Relaxed structures: Pnma GeSe(100) on P21/m TiS3(001)

4 cells of GeSe(100) on 4 of TiS3(001), with [011] along [1-10]; the film is strained by +2.9% and −4.6% in the plane and +0.6% along its normal. The learned potential PET-MAD placed the film on the substrate, for up to three pairs of terminations. DFT then relaxed up to 6 Å on each side of the interface, with the rest of the substrate held and the rest of the film rigid, and the same atoms of each slab alone.

The strained slab of Pnma GeSe(100) alone (40 Ge and 40 Se atoms), relaxed in r2SCAN+rVV10:
80
Lattice="3.4028 4.9879 0 -10.2085 4.9879 0 0 0 38.4" pbc="T T F"
Ge 0.363 0.535 6.856
Ge -4.741 3.03 6.857
Ge -0.488 4.277 6.856
Ge -5.592 6.771 6.855
Se -1.716 2.008 7.033
Se -6.82 4.503 7.033
Se -2.568 5.75 7.033
Se -7.673 8.243 7.031
Se -4.274 3.248 9.334
Se -0.021 4.495 9.333
Se -9.379 5.742 9.333
Se -5.125 6.99 9.332
Ge -2.199 1.784 9.53
Ge 2.054 3.031 9.528
Ge -7.303 4.279 9.53
Ge -3.05 5.525 9.53
Ge -1.631 3.827 12.353
Ge 2.623 5.074 12.353
Ge -6.735 6.321 12.353
Ge -2.482 7.568 12.353
Se 0.433 2.378 12.605
Se -4.671 4.872 12.605
Se -0.418 6.119 12.605
Se -5.522 8.613 12.605
Se -2.118 3.62 14.859
Se 2.135 4.867 14.859
Se -7.223 6.114 14.859
Se -2.969 7.361 14.859
Ge 0.925 2.577 15.113
Ge -4.18 5.071 15.113
Ge 0.074 6.318 15.113
Ge -5.03 8.812 15.113
Ge -4.708 2.909 17.834
Ge -0.455 4.157 17.834
Ge -9.813 5.404 17.834
Ge -5.559 6.65 17.834
Se -1.666 1.864 18.086
Se -6.77 4.358 18.086
Se -2.516 5.605 18.086
Se -7.621 8.099 18.086
Se -4.22 3.111 20.34
Se 0.034 4.357 20.34
Se -9.324 5.604 20.34
Se -5.07 6.851 20.34
Ge -2.159 1.662 20.592
Ge -7.263 4.156 20.592
Ge -3.009 5.403 20.592
Ge -8.114 7.897 20.592
Ge -1.631 3.827 23.32
Ge 2.623 5.074 23.32
Ge -6.735 6.321 23.32
Ge -2.482 7.568 23.32
Se 0.433 2.378 23.572
Se -4.671 4.872 23.572
Se -0.418 6.119 23.572
Se -5.522 8.613 23.572
Se -2.118 3.62 25.826
Se 2.135 4.867 25.826
Se -7.223 6.114 25.826
Se -2.969 7.361 25.826
Ge 0.925 2.577 26.079
Ge -4.18 5.071 26.079
Ge 0.074 6.318 26.079
Ge -5.03 8.812 26.079
Ge -4.758 2.973 28.919
Ge -0.504 4.22 28.919
Ge -9.862 5.467 28.919
Ge -5.609 6.714 28.919
Se -1.73 1.93 29.11
Se -6.834 4.424 29.11
Se -2.58 5.671 29.11
Se -7.685 8.165 29.11
Se -4.277 3.199 31.399
Se -0.023 4.446 31.399
Se -9.381 5.693 31.399
Se -5.127 6.94 31.399
Ge -2.192 1.733 31.586
Ge -7.296 4.227 31.586
Ge -3.043 5.474 31.586
Ge -8.147 7.968 31.586
